Relaxed structures from a DFT study of F on C's site at the Si core of the basal 30° Shockley partial in SiC (P63mc)

They can include metastable forms and reference structures, such as a clean host or a free molecule. Learned potentials proposed many of the starting structures, and made any amorphous part.

The defect in the perfect supercell (C447FSi448, charge +1), relaxed in r2SCAN:
896
Lattice="18.6574 -20.1532 -1.5388 18.6574 20.1532 1.5388 0 0 12.3107" pbc="T T T"
Si 17.732 -17.601 0
C 17.757 -15.727 0
Si 15.978 -15.103 0
Si 21.316 -15.126 0
C 15.988 -13.222 0
C 21.319 -13.238 0
Si 14.21 -12.591 0
Si 19.545 -12.597 0
Si 24.876 -12.604 0
C 14.215 -10.699 0
C 19.547 -10.704 0
C 24.877 -10.709 0
Si 10.663 -10.079 0
Si 15.993 -10.075 0
Si 21.324 -10.081 0
Si 26.654 -10.082 0
C 10.667 -8.191 -0.001
C 15.995 -8.189 0
C 21.325 -8.193 0
C 26.655 -8.193 0
Si 7.119 -7.568 -0.001
Si 12.443 -7.558 0
Si 17.772 -7.557 0
Si 23.101 -7.561 0
Si 28.431 -7.56 0
C 7.127 -5.675 -0.002
C 12.446 -5.664 0
C 17.773 -5.664 0
C 23.101 -5.667 0
C 28.432 -5.665 0
Si 5.356 -5.061 -0.002
Si 10.671 -5.043 -0.001
Si 15.997 -5.039 0
Si 21.325 -5.041 0
Si 26.653 -5.042 0
Si 31.985 -5.039 0.001
C 5.371 -3.174 -0.008
C 10.672 -3.154 -0.001
C 15.997 -3.151 0
C 21.324 -3.153 0
C 26.653 -3.153 0
C 31.985 -3.148 0.001
Si 3.608 -2.562 -0.017
Si 8.899 -2.525 -0.002
Si 14.221 -2.52 0
Si 19.548 -2.52 0
Si 24.875 -2.522 0
Si 30.202 -2.52 0
C 3.6 -0.67 -0.029
C 8.893 -0.63 -0.001
C 14.218 -0.625 0
C 19.546 -0.626 0
C 24.872 -0.627 0
C 30.194 -0.625 0
C 35.467 -0.611 -0.029
Si 10.669 -0.003 -0.001
Si 15.995 -0.001 0
Si 21.321 -0.002 0
Si 26.646 -0.003 0
Si 20.425 -17.655 1.542
C 20.426 -15.759 1.536
C 15.096 -15.732 1.541
Si 18.653 -15.111 1.541
C 13.323 -13.224 1.539
C 18.656 -13.228 1.54
C 23.984 -13.241 1.536
Si 16.878 -12.591 1.54
Si 22.21 -12.603 1.538
C 11.551 -10.702 1.539
C 16.881 -10.7 1.539
C 22.211 -10.708 1.538
Si 13.327 -10.075 1.539
Si 18.659 -10.077 1.539
Si 23.989 -10.083 1.538
C 8.004 -8.196 1.539
C 13.33 -8.188 1.539
C 18.66 -8.19 1.539
C 23.989 -8.194 1.539
C 29.321 -8.19 1.539
Si 9.781 -7.562 1.539
Si 15.107 -7.557 1.539
Si 20.437 -7.559 1.539
Si 25.766 -7.561 1.539
C 9.785 -5.668 1.539
C 15.109 -5.663 1.539
C 20.437 -5.665 1.539
C 25.766 -5.666 1.539
C 31.098 -5.661 1.539
Si 8.012 -5.049 1.539
Si 13.334 -5.04 1.539
Si 18.661 -5.04 1.539
Si 23.989 -5.042 1.539
Si 29.318 -5.041 1.539
C 8.015 -3.16 1.539
C 13.334 -3.152 1.539
C 18.66 -3.151 1.539
C 23.988 -3.153 1.539
C 29.318 -3.151 1.539
Si 6.244 -2.536 1.539
Si 11.559 -2.522 1.539
Si 16.884 -2.519 1.539
Si 22.211 -2.521 1.539
Si 27.538 -2.522 1.539
Si 32.868 -2.516 1.539
C 6.233 -0.639 1.539
C 11.555 -0.627 1.539
C 16.882 -0.625 1.539
C 22.209 -0.626 1.539
C 27.535 -0.627 1.539
C 32.848 -0.62 1.539
Si 2.73 -0.171 1.539
F 0.152 -0.146 1.54
Si 8.009 -0.009 1.539
Si 13.332 -0.001 1.539
Si 18.658 -0.001 1.539
Si 23.984 -0.003 1.539
Si 29.306 -0.001 1.539
Si 34.598 0.018 1.539
C 2.61 1.784 1.539
C 7.996 1.88 1.539
C 13.328 1.888 1.539
C 18.657 1.888 1.539
C 23.985 1.886 1.539
C 29.311 1.888 1.539
C 34.629 1.898 1.539
Si 4.42 2.471 1.539
Si 9.775 2.516 1.539
Si 15.105 2.519 1.539
Si 20.433 2.518 1.539
Si 25.759 2.517 1.539
Si 31.082 2.523 1.539
C 4.424 4.379 1.539
C 9.771 4.41 1.539
C 15.104 4.415 1.539
C 20.433 4.414 1.539
C 25.762 4.412 1.539
C 31.09 4.416 1.539
Si 7.995 5.032 1.539
Si 13.327 5.038 1.539
Si 18.657 5.038 1.539
Si 23.985 5.035 1.539
Si 29.312 5.039 1.539
C 7.995 6.92 1.539
C 13.328 6.928 1.539
C 18.657 6.928 1.539
C 23.987 6.924 1.538
C 29.317 6.926 1.539
Si 11.551 7.557 1.539
Si 16.881 7.559 1.539
Si 22.211 7.554 1.538
Si 27.54 7.555 1.539
C 22.214 9.449 1.538
C 27.544 9.449 1.538
C 11.552 9.452 1.539
C 16.883 9.456 1.539
Si 13.329 10.077 1.539
Si 18.66 10.076 1.539
Si 23.993 10.067 1.537
C 13.331 11.968 1.539
C 18.662 11.968 1.54
C 23.998 11.953 1.535
Si 15.107 12.599 1.54
Si 20.441 12.589 1.538
C 15.109 14.498 1.541
C 20.448 14.487 1.54
Si 16.893 17.641 1.54
C 18.616 -18.215 1.569
Si 18.678 15.128 1.551
C 18.696 17.047 1.564
Si 17.736 -17.588 3.112
C 17.756 -15.716 3.087
Si 15.977 -15.099 3.082
Si 21.32 -15.123 3.076
C 15.987 -13.219 3.079
C 21.32 -13.235 3.076
Si 14.209 -12.589 3.078
Si 19.546 -12.594 3.078
Si 24.876 -12.604 3.076
C 14.215 -10.698 3.078
C 19.547 -10.703 3.078
C 24.876 -10.708 3.077
Si 10.663 -10.079 3.078
Si 15.992 -10.075 3.078
Si 21.324 -10.08 3.077
Si 26.654 -10.082 3.077
C 10.667 -8.191 3.078
C 15.995 -8.188 3.078
C 21.325 -8.192 3.077
C 26.655 -8.193 3.078
Si 7.119 -7.568 3.079
Si 12.443 -7.558 3.078
Si 17.772 -7.557 3.078
Si 23.102 -7.561 3.078
Si 28.431 -7.56 3.078
C 7.127 -5.675 3.08
C 12.446 -5.664 3.078
C 17.773 -5.664 3.078
C 23.102 -5.667 3.078
C 28.432 -5.665 3.078
Si 5.355 -5.061 3.079
Si 10.671 -5.043 3.078
Si 15.997 -5.039 3.078
Si 21.325 -5.041 3.078
Si 26.653 -5.042 3.078
Si 31.985 -5.039 3.078
C 5.371 -3.174 3.085
C 10.672 -3.154 3.078
C 15.997 -3.151 3.078
C 21.324 -3.153 3.078
C 26.653 -3.153 3.078
C 31.985 -3.148 3.078
Si 3.608 -2.562 3.094
Si 8.899 -2.525 3.079
Si 14.221 -2.52 3.078
Si 19.548 -2.52 3.078
Si 24.875 -2.522 3.078
Si 30.202 -2.52 3.078
C 3.6 -0.67 3.107
C 8.893 -0.63 3.079
C 14.218 -0.625 3.078
C 19.546 -0.626 3.077
C 24.872 -0.627 3.078
C 30.194 -0.625 3.079
C 35.466 -0.611 3.108
Si 5.361 -0.017 3.084
Si 10.669 -0.003 3.078
Si 15.995 -0.001 3.078
Si 21.321 -0.002 3.078
Si 26.646 -0.003 3.078
Si 31.961 0.004 3.082
C 5.325 1.869 3.078
C 10.663 1.885 3.078
C 15.993 1.888 3.078
C 21.321 1.887 3.078
C 26.648 1.886 3.078
C 31.972 1.891 3.08
Si 7.107 2.511 3.075
Si 12.441 2.519 3.078
Si 17.769 2.519 3.078
Si 23.096 2.517 3.078
Si 28.421 2.519 3.078
Si 33.74 2.532 3.085
C 7.103 4.405 3.076
C 12.438 4.414 3.078
C 17.769 4.415 3.078
C 23.098 4.412 3.078
C 28.426 4.413 3.078
Si 5.325 5.022 3.075
Si 10.662 5.036 3.077
Si 15.992 5.038 3.078
Si 21.321 5.036 3.078
Si 26.649 5.036 3.078
Si 31.974 5.044 3.079
C 10.662 6.925 3.078
C 15.993 6.928 3.078
C 21.322 6.926 3.078
C 26.652 6.924 3.078
Si 8.885 7.553 3.077
Si 14.216 7.559 3.078
Si 19.546 7.557 3.078
Si 24.876 7.553 3.078
Si 30.203 7.559 3.078
C 8.886 9.448 3.078
C 24.879 9.447 3.078
C 14.218 9.455 3.078
C 19.548 9.453 3.078
Si 10.663 10.074 3.078
Si 15.995 10.079 3.078
Si 21.326 10.071 3.078
Si 26.657 10.07 3.078
C 15.998 11.972 3.078
C 21.331 11.962 3.078
Si 12.44 12.595 3.078
Si 17.775 12.601 3.078
Si 23.118 12.573 3.078
C 17.778 14.505 3.078
C 23.136 14.456 3.078
Si 15.998 15.122 3.078
Si 21.367 15.064 3.078
C 21.433 16.922 3.078
C 16.001 17.022 3.078
Si 19.728 17.614 3.078
Si 37.128 0.125 3.264
Si 18.642 -20.139 4.63
C 18.647 -18.256 4.62
Si 20.432 -17.632 4.618
C 15.093 -15.731 4.619
C 20.428 -15.742 4.616
Si 18.654 -15.102 4.622
C 13.323 -13.223 4.617
C 18.656 -13.221 4.618
C 23.986 -13.234 4.616
Si 16.878 -12.589 4.618
Si 22.211 -12.6 4.616
C 11.551 -10.701 4.617
C 16.881 -10.698 4.617
C 22.211 -10.707 4.616
Si 13.327 -10.075 4.617
Si 18.659 -10.075 4.616
Si 23.989 -10.082 4.616
C 8.003 -8.194 4.618
C 13.33 -8.188 4.617
C 18.66 -8.189 4.616
C 23.99 -8.194 4.616
C 29.321 -8.19 4.617
Si 9.78 -7.561 4.617
Si 15.107 -7.556 4.617
Si 20.437 -7.559 4.617
Si 25.766 -7.561 4.617
C 9.784 -5.667 4.618
C 15.109 -5.663 4.617
C 20.437 -5.665 4.617
C 25.766 -5.667 4.617
C 31.098 -5.662 4.616
Si 8.011 -5.047 4.618
Si 13.334 -5.04 4.617
Si 18.661 -5.04 4.616
Si 23.989 -5.042 4.617
Si 29.319 -5.041 4.617
C 8.014 -3.158 4.62
C 13.334 -3.151 4.617
C 18.66 -3.152 4.616
C 23.988 -3.154 4.617
C 29.318 -3.152 4.617
Si 6.244 -2.531 4.623
Si 11.559 -2.521 4.617
Si 16.884 -2.519 4.616
Si 22.211 -2.521 4.617
Si 27.538 -2.522 4.617
Si 32.87 -2.52 4.617
C 0.88 -0.61 4.583
C 6.237 -0.635 4.624
C 11.555 -0.626 4.617
C 16.882 -0.625 4.616
C 22.209 -0.627 4.616
C 27.534 -0.627 4.617
C 32.84 -0.623 4.627
Si 2.681 -0.002 4.609
Si 8.01 -0.006 4.62
Si 13.332 -0.001 4.617
Si 18.658 -0.001 4.616
Si 23.984 -0.003 4.616
Si 29.306 -0.001 4.618
C 2.661 1.879 4.616
C 7.996 1.883 4.616
C 13.328 1.888 4.616
C 18.657 1.888 4.616
C 23.984 1.886 4.616
C 29.31 1.888 4.617
C 34.628 1.9 4.628
Si 4.443 2.511 4.616
Si 9.775 2.517 4.616
Si 15.105 2.52 4.616
Si 20.433 2.518 4.617
Si 25.759 2.517 4.617
Si 31.081 2.523 4.619
C 4.438 4.403 4.617
C 9.771 4.411 4.616
C 15.104 4.415 4.616
C 20.433 4.414 4.616
C 25.762 4.412 4.617
C 31.089 4.416 4.618
Si 7.995 5.033 4.615
Si 13.327 5.038 4.616
Si 18.657 5.038 4.616
Si 23.985 5.035 4.617
Si 29.311 5.039 4.617
C 7.995 6.921 4.616
C 13.327 6.928 4.616
C 18.657 6.928 4.616
C 23.987 6.924 4.617
C 29.316 6.926 4.617
Si 11.551 7.557 4.616
Si 16.881 7.559 4.616
Si 22.211 7.554 4.617
Si 27.539 7.555 4.617
C 22.214 9.449 4.617
C 27.544 9.449 4.617
C 11.552 9.452 4.617
C 16.883 9.456 4.616
Si 13.329 10.077 4.617
Si 18.66 10.076 4.616
Si 23.993 10.067 4.619
C 13.331 11.968 4.616
C 18.662 11.968 4.615
C 23.998 11.953 4.62
Si 15.107 12.599 4.616
Si 20.441 12.589 4.617
C 15.109 14.498 4.615
C 20.448 14.487 4.615
Si 18.678 15.128 4.604
C 18.696 17.048 4.592
Si 16.893 17.641 4.616
Si 34.591 0.011 4.65
C 17.781 14.507 6.147
Si 19.557 17.635 6.148
Si 17.755 -17.621 6.156
C 17.762 -15.732 6.156
Si 15.983 -15.105 6.156
Si 21.322 -15.116 6.155
C 15.989 -13.221 6.156
C 21.321 -13.231 6.155
Si 14.211 -12.591 6.156
Si 19.547 -12.59 6.156
Si 24.876 -12.601 6.155
C 14.216 -10.699 6.155
C 19.547 -10.7 6.155
C 24.877 -10.707 6.155
Si 10.663 -10.078 6.156
Si 15.992 -10.074 6.155
Si 21.325 -10.079 6.155
Si 26.654 -10.081 6.155
C 10.667 -8.191 6.156
C 15.995 -8.188 6.155
C 21.325 -8.192 6.155
C 26.655 -8.192 6.155
Si 7.114 -7.563 6.156
Si 12.443 -7.558 6.156
Si 17.772 -7.557 6.155
Si 23.102 -7.561 6.155
Si 28.431 -7.56 6.155
C 7.116 -5.667 6.155
C 12.446 -5.664 6.156
C 17.773 -5.664 6.155
C 23.102 -5.667 6.155
C 28.432 -5.665 6.156
Si 5.341 -5.046 6.156
Si 10.671 -5.041 6.156
Si 15.997 -5.039 6.155
Si 21.325 -5.041 6.155
Si 26.653 -5.043 6.156
Si 31.986 -5.04 6.155
C 5.34 -3.155 6.156
C 10.672 -3.153 6.157
C 15.997 -3.151 6.155
C 21.324 -3.153 6.155
C 26.653 -3.154 6.156
C 31.986 -3.15 6.156
Si 3.565 -2.526 6.157
Si 8.898 -2.523 6.157
Si 14.222 -2.519 6.155
Si 19.548 -2.52 6.155
Si 24.874 -2.522 6.155
Si 30.203 -2.521 6.156
C 3.549 -0.629 6.153
C 8.893 -0.628 6.158
C 14.219 -0.625 6.155
C 19.546 -0.626 6.155
C 24.872 -0.627 6.155
C 30.192 -0.625 6.159
C 35.528 -0.618 6.158
Si 5.337 -0.007 6.154
Si 10.669 -0.002 6.156
Si 15.995 0 6.155
Si 21.321 -0.002 6.155
Si 26.645 -0.003 6.155
Si 31.959 0.003 6.164
C 5.329 1.881 6.155
C 10.662 1.886 6.155
C 15.993 1.889 6.155
C 21.321 1.887 6.155
C 26.647 1.886 6.155
C 31.969 1.891 6.159
Si 7.109 2.514 6.155
Si 12.44 2.519 6.155
Si 17.769 2.519 6.155
Si 23.096 2.517 6.155
Si 28.42 2.519 6.156
Si 33.738 2.532 6.163
C 7.105 4.408 6.155
C 12.438 4.414 6.155
C 17.769 4.415 6.155
C 23.097 4.412 6.155
C 28.425 4.413 6.156
Si 5.33 5.033 6.155
Si 10.662 5.036 6.155
Si 15.992 5.039 6.155
Si 21.321 5.036 6.155
Si 26.648 5.036 6.155
Si 31.973 5.045 6.157
C 10.661 6.925 6.155
C 15.993 6.929 6.155
C 21.322 6.926 6.155
C 26.652 6.924 6.156
Si 8.884 7.554 6.155
Si 14.216 7.559 6.155
Si 19.546 7.557 6.155
Si 24.875 7.553 6.156
Si 30.203 7.559 6.156
C 8.885 9.449 6.155
C 24.88 9.447 6.157
C 14.218 9.455 6.155
C 19.547 9.454 6.155
Si 10.662 10.074 6.155
Si 15.995 10.079 6.155
Si 21.326 10.072 6.155
Si 26.656 10.071 6.157
C 15.998 11.972 6.154
C 21.328 11.963 6.156
Si 12.44 12.595 6.155
Si 17.776 12.602 6.152
Si 23.107 12.587 6.156
C 23.109 14.485 6.155
Si 15.998 15.117 6.154
Si 21.333 15.105 6.157
C 16.003 17.009 6.152
C 21.332 16.999 6.157
Si 18.642 -20.14 7.681
C 18.647 -18.256 7.691
Si 20.432 -17.632 7.693
C 15.093 -15.731 7.692
C 20.428 -15.742 7.695
Si 18.654 -15.102 7.689
C 13.323 -13.223 7.694
C 18.656 -13.221 7.693
C 23.986 -13.234 7.695
Si 16.878 -12.589 7.694
Si 22.211 -12.6 7.695
C 11.551 -10.701 7.694
C 16.881 -10.698 7.694
C 22.211 -10.707 7.695
Si 13.327 -10.075 7.694
Si 18.659 -10.075 7.695
Si 23.989 -10.082 7.695
C 8.001 -8.192 7.694
C 13.331 -8.188 7.694
C 18.66 -8.189 7.694
C 23.99 -8.194 7.695
C 29.321 -8.19 7.694
Si 9.779 -7.56 7.694
Si 15.107 -7.556 7.694
Si 20.437 -7.559 7.694
Si 25.766 -7.561 7.695
C 9.781 -5.665 7.694
C 15.109 -5.663 7.694
C 20.437 -5.665 7.694
C 25.766 -5.667 7.695
C 31.099 -5.663 7.694
Si 8.005 -5.043 7.694
Si 13.334 -5.039 7.694
Si 18.661 -5.04 7.694
Si 23.989 -5.042 7.694
Si 29.319 -5.042 7.695
C 8.005 -3.154 7.694
C 13.335 -3.151 7.694
C 18.66 -3.152 7.694
C 23.988 -3.154 7.694
C 29.318 -3.153 7.695
Si 6.23 -2.525 7.694
Si 11.56 -2.521 7.694
Si 16.884 -2.519 7.694
Si 22.211 -2.521 7.694
Si 27.538 -2.522 7.694
Si 32.87 -2.519 7.695
C 0.889 -0.622 7.694
C 6.22 -0.63 7.694
C 11.557 -0.626 7.694
C 16.882 -0.625 7.694
C 22.209 -0.627 7.694
C 27.532 -0.627 7.694
C 32.863 -0.621 7.695
Si 2.672 0.001 7.694
Si 8.002 -0.005 7.694
Si 13.332 -0.001 7.694
Si 18.658 -0.001 7.694
Si 23.984 -0.003 7.694
Si 29.302 -0.001 7.695
Si 34.633 0.008 7.695
C 2.661 1.886 7.694
C 7.996 1.884 7.694
C 13.328 1.888 7.694
C 18.657 1.888 7.694
C 23.984 1.886 7.694
C 29.307 1.888 7.695
C 34.638 1.896 7.695
Si 4.444 2.516 7.694
Si 9.775 2.517 7.694
Si 15.105 2.52 7.694
Si 20.433 2.518 7.694
Si 25.758 2.517 7.694
Si 31.078 2.524 7.695
C 4.439 4.408 7.694
C 9.772 4.411 7.694
C 15.104 4.415 7.694
C 20.433 4.414 7.694
C 25.761 4.412 7.694
C 31.087 4.417 7.695
Si 7.996 5.034 7.694
Si 13.327 5.038 7.694
Si 18.657 5.038 7.694
Si 23.985 5.035 7.694
Si 29.31 5.039 7.695
C 7.995 6.922 7.694
C 13.327 6.927 7.694
C 18.657 6.928 7.694
C 23.987 6.924 7.694
C 29.316 6.926 7.694
Si 11.55 7.556 7.694
Si 16.881 7.559 7.694
Si 22.211 7.555 7.694
Si 27.539 7.556 7.695
C 27.544 9.449 7.695
C 11.551 9.452 7.694
C 16.882 9.456 7.694
C 22.213 9.451 7.694
Si 13.329 10.076 7.694
Si 18.659 10.078 7.694
Si 23.991 10.071 7.694
C 13.33 11.967 7.694
C 18.66 11.971 7.693
C 23.994 11.961 7.695
Si 15.107 12.598 7.694
Si 20.439 12.593 7.694
C 15.11 14.495 7.693
C 20.44 14.49 7.694
Si 18.666 15.118 7.692
C 18.666 17.015 7.69
Si 16.882 17.635 7.695
Si 17.736 -17.589 9.2
C 17.756 -15.716 9.225
Si 15.977 -15.099 9.23
Si 21.32 -15.123 9.235
C 15.987 -13.219 9.233
C 21.32 -13.235 9.235
Si 14.21 -12.589 9.233
Si 19.546 -12.594 9.233
Si 24.876 -12.604 9.235
C 14.215 -10.698 9.233
C 19.547 -10.703 9.233
C 24.876 -10.708 9.234
Si 10.663 -10.078 9.233
Si 15.992 -10.075 9.233
Si 21.324 -10.08 9.234
Si 26.654 -10.082 9.234
C 10.667 -8.191 9.232
C 15.995 -8.188 9.233
C 21.325 -8.192 9.233
C 26.655 -8.193 9.233
Si 7.114 -7.563 9.232
Si 12.443 -7.558 9.233
Si 17.772 -7.557 9.233
Si 23.102 -7.561 9.233
Si 28.431 -7.561 9.233
C 7.116 -5.667 9.233
C 12.446 -5.664 9.232
C 17.773 -5.664 9.233
C 23.102 -5.667 9.233
C 28.432 -5.665 9.233
Si 5.341 -5.046 9.232
Si 10.671 -5.041 9.232
Si 15.997 -5.039 9.233
Si 21.325 -5.041 9.233
Si 26.653 -5.043 9.233
Si 31.986 -5.04 9.234
C 5.34 -3.155 9.232
C 10.672 -3.153 9.231
C 15.997 -3.151 9.233
C 21.324 -3.153 9.233
C 26.653 -3.154 9.233
C 31.986 -3.15 9.234
Si 3.565 -2.526 9.231
Si 8.898 -2.523 9.23
Si 14.222 -2.519 9.233
Si 19.548 -2.52 9.233
Si 24.874 -2.522 9.233
Si 30.203 -2.521 9.233
C 3.549 -0.629 9.235
C 8.893 -0.628 9.23
C 14.219 -0.625 9.233
C 19.546 -0.626 9.233
C 24.872 -0.627 9.233
C 30.192 -0.625 9.23
C 35.528 -0.618 9.231
Si 5.337 -0.007 9.234
Si 10.669 -0.002 9.232
Si 15.995 0 9.233
Si 21.321 -0.002 9.233
Si 26.645 -0.003 9.233
Si 31.959 0.003 9.226
C 5.329 1.881 9.233
C 10.662 1.886 9.233
C 15.993 1.889 9.233
C 21.321 1.887 9.233
C 26.647 1.886 9.233
C 31.969 1.891 9.23
Si 7.109 2.514 9.233
Si 12.44 2.519 9.233
Si 17.769 2.519 9.233
Si 23.096 2.517 9.233
Si 28.419 2.519 9.233
Si 33.738 2.532 9.226
C 7.105 4.408 9.233
C 12.438 4.414 9.233
C 17.769 4.415 9.233
C 23.097 4.412 9.233
C 28.425 4.413 9.233
Si 5.33 5.033 9.233
Si 10.662 5.036 9.233
Si 15.992 5.039 9.233
Si 21.321 5.037 9.233
Si 26.648 5.036 9.233
Si 31.973 5.045 9.232
C 10.661 6.925 9.233
C 15.993 6.929 9.233
C 21.322 6.926 9.233
C 26.651 6.924 9.233
Si 8.884 7.554 9.233
Si 14.216 7.558 9.233
Si 19.546 7.558 9.233
Si 24.875 7.554 9.233
Si 30.203 7.559 9.233
C 8.885 9.448 9.233
C 24.879 9.449 9.233
C 14.217 9.454 9.233
C 19.547 9.455 9.233
Si 10.662 10.074 9.233
Si 15.994 10.078 9.233
Si 21.325 10.074 9.233
Si 26.656 10.073 9.233
C 15.996 11.97 9.233
C 21.327 11.964 9.233
Si 12.44 12.595 9.233
Si 17.773 12.599 9.233
Si 23.105 12.591 9.233
C 17.775 14.499 9.233
C 23.106 14.487 9.233
Si 15.996 15.116 9.233
Si 21.331 15.11 9.233
C 15.995 17.008 9.233
C 21.329 17.002 9.233
Si 19.554 17.632 9.233
C 18.616 -18.216 10.742
Si 34.591 0.01 10.739
Si 20.425 -17.655 10.769
C 20.426 -15.759 10.776
C 15.096 -15.732 10.771
Si 18.653 -15.111 10.77
C 13.323 -13.224 10.772
C 18.656 -13.228 10.772
C 23.984 -13.241 10.775
Si 16.878 -12.591 10.772
Si 22.21 -12.603 10.773
C 11.551 -10.701 10.772
C 16.881 -10.7 10.772
C 22.211 -10.708 10.772
Si 13.327 -10.075 10.772
Si 18.659 -10.077 10.772
Si 23.989 -10.083 10.773
C 8.003 -8.194 10.77
C 13.33 -8.188 10.772
C 18.66 -8.19 10.772
C 23.989 -8.194 10.772
C 29.321 -8.19 10.772
Si 9.78 -7.561 10.771
Si 15.107 -7.557 10.772
Si 20.437 -7.559 10.772
Si 25.766 -7.562 10.772
C 9.784 -5.667 10.77
C 15.109 -5.663 10.772
C 20.437 -5.665 10.772
C 25.766 -5.667 10.772
C 31.098 -5.662 10.773
Si 8.011 -5.047 10.77
Si 13.334 -5.04 10.771
Si 18.661 -5.04 10.772
Si 23.989 -5.042 10.772
Si 29.319 -5.041 10.772
C 8.014 -3.158 10.768
C 13.334 -3.151 10.771
C 18.66 -3.152 10.772
C 23.988 -3.154 10.772
C 29.318 -3.152 10.772
Si 6.244 -2.531 10.765
Si 11.559 -2.521 10.771
Si 16.884 -2.519 10.772
Si 22.211 -2.521 10.772
Si 27.538 -2.522 10.772
Si 32.87 -2.52 10.772
C 0.88 -0.61 10.806
C 6.237 -0.635 10.764
C 11.555 -0.626 10.771
C 16.882 -0.625 10.772
C 22.209 -0.627 10.772
C 27.535 -0.627 10.772
C 32.84 -0.623 10.763
Si 2.681 -0.002 10.78
Si 8.01 -0.006 10.768
Si 13.332 -0.001 10.771
Si 18.658 -0.001 10.772
Si 23.984 -0.003 10.772
Si 29.306 -0.001 10.771
C 2.661 1.879 10.773
C 7.996 1.883 10.773
C 13.328 1.888 10.772
C 18.657 1.888 10.772
C 23.984 1.886 10.772
C 29.31 1.888 10.772
C 34.628 1.899 10.762
Si 4.443 2.511 10.772
Si 9.775 2.517 10.772
Si 15.105 2.52 10.772
Si 20.433 2.518 10.772
Si 25.759 2.517 10.772
Si 31.081 2.523 10.77
C 4.438 4.403 10.771
C 9.771 4.411 10.772
C 15.104 4.415 10.772
C 20.433 4.414 10.772
C 25.762 4.412 10.772
C 31.089 4.416 10.772
Si 7.995 5.033 10.773
Si 13.327 5.038 10.772
Si 18.657 5.038 10.772
Si 23.985 5.035 10.772
Si 29.311 5.039 10.772
C 7.995 6.921 10.773
C 13.327 6.927 10.772
C 18.657 6.928 10.772
C 23.987 6.924 10.771
C 29.316 6.926 10.772
Si 11.55 7.556 10.772
Si 16.881 7.559 10.772
Si 22.211 7.555 10.771
Si 27.54 7.556 10.772
C 27.544 9.449 10.771
C 11.552 9.452 10.772
C 16.882 9.456 10.772
C 22.213 9.451 10.771
Si 13.329 10.076 10.772
Si 18.659 10.078 10.772
Si 23.991 10.071 10.771
C 13.33 11.967 10.772
C 18.66 11.971 10.773
C 23.994 11.961 10.771
Si 15.107 12.598 10.772
Si 20.439 12.593 10.771
C 15.11 14.495 10.774
C 20.44 14.49 10.771
Si 18.666 15.118 10.774
C 18.666 17.015 10.776
Si 16.882 17.635 10.772
Si 37.128 0.124 12.126
Si 5.361 -0.017 12.304
Si 31.961 0.004 12.308
C 5.325 1.869 12.311
C 10.663 1.885 12.311
C 15.993 1.889 12.31
C 21.321 1.887 12.311
C 26.648 1.886 12.311
C 31.972 1.891 12.309
Si 7.107 2.511 12.313
Si 12.441 2.519 12.311
Si 17.769 2.519 12.311
Si 23.096 2.517 12.311
Si 28.421 2.519 12.311
Si 33.74 2.531 12.305
C 7.103 4.405 12.312
C 12.438 4.413 12.311
C 17.769 4.415 12.31
C 23.097 4.412 12.311
C 28.426 4.413 12.311
Si 5.325 5.022 12.313
Si 10.662 5.036 12.311
Si 15.992 5.038 12.311
Si 21.321 5.036 12.31
Si 26.649 5.036 12.311
Si 31.974 5.044 12.31
C 10.662 6.925 12.311
C 15.993 6.928 12.311
C 21.322 6.926 12.31
C 26.652 6.924 12.31
Si 8.885 7.553 12.311
Si 14.216 7.559 12.311
Si 19.546 7.557 12.31
Si 24.876 7.553 12.31
Si 30.203 7.559 12.311
C 8.886 9.448 12.311
C 24.88 9.447 12.309
C 14.218 9.455 12.311
C 19.547 9.454 12.311
Si 10.663 10.074 12.311
Si 15.995 10.079 12.311
Si 21.326 10.072 12.31
Si 26.656 10.071 12.309
C 15.998 11.972 12.312
C 21.328 11.963 12.31
Si 12.44 12.595 12.311
Si 17.776 12.602 12.314
Si 23.107 12.587 12.31
C 17.781 14.507 12.319
C 23.109 14.485 12.311
Si 15.998 15.117 12.313
Si 21.333 15.105 12.309
C 16.003 17.009 12.315
C 21.332 16.999 12.309
Si 19.557 17.635 12.318
